Relaxed structures from a DFT study of one Rh atom on free-standing monolayer h-BN with a single B vacancy

They can include metastable forms and reference structures, such as a clean host or a free molecule. Learned potentials proposed many of the starting structures, and made any amorphous part.

A slab (B35N36Rh, net moment 2 μB), relaxed in r2SCAN+rVV10:
72
Lattice="14.9964 0 0 -7.4982 12.9873 0 0 0 14" pbc="T T F"
B -1.252 6.494 6.126
B 1.249 6.494 6.122
N -1.252 7.937 6.086
N 1.248 7.937 6.081
N 3.747 7.935 6.148
B -2.501 8.658 6.123
B -0.002 8.658 6.076
B 2.498 8.658 6.116
N -2.5 10.101 6.147
N -0.002 10.102 6.079
N 2.496 10.101 6.14
B -1.251 10.823 6.118
B 1.247 10.823 6.114
N -1.25 12.267 6.149
N 1.246 12.267 6.146
B 7.496 0.002 6.155
B 9.989 0.001 6.247
N 7.496 1.444 6.191
B 6.246 2.166 6.229
B 8.747 2.166 6.228
N 6.247 3.608 6.228
N 8.746 3.608 6.229
B 4.997 4.328 6.231
B 7.496 4.329 6.221
B 9.996 4.328 6.233
N -2.503 5.774 6.159
N -0.002 5.774 6.152
N 2.499 5.774 6.154
N 4.998 5.772 6.194
N 7.496 5.772 6.229
N 9.995 5.772 6.199
B 3.749 6.493 6.159
B 6.248 6.494 6.229
B 8.745 6.494 6.232
B 11.244 6.493 6.165
N -3.75 7.935 6.157
B 4.994 8.652 6.249
B 5.004 0.001 6.252
N 4.997 1.444 6.29
N 9.996 1.444 6.287
N -1.258 3.624 6.349
N 1.254 3.624 6.349
N 3.748 3.607 6.292
N 11.245 3.607 6.293
B -0.002 4.337 6.284
B 2.502 4.335 6.256
B 12.491 4.335 6.258
N 6.248 7.937 6.288
N 8.745 7.937 6.291
B 9.999 8.652 6.255
N -4.99 10.088 6.346
N 4.986 10.088 6.34
B -3.745 10.819 6.28
B 3.741 10.819 6.273
N -3.734 12.263 6.345
N 3.73 12.263 6.34
B 3.747 2.164 6.391
B 11.246 2.164 6.389
B 7.496 8.659 6.389
N 2.506 1.448 6.608
N 12.487 1.448 6.606
B -1.266 2.206 6.638
B 1.262 2.207 6.638
N 7.496 10.092 6.605
B -6.222 10.789 6.635
B 6.217 10.789 6.634
B -4.957 12.979 6.637
B 4.953 12.979 6.634
N -0.002 1.628 6.963
N -6.09 12.173 6.962
N 6.085 12.172 6.963
Rh 14.994 -0.001 7.924
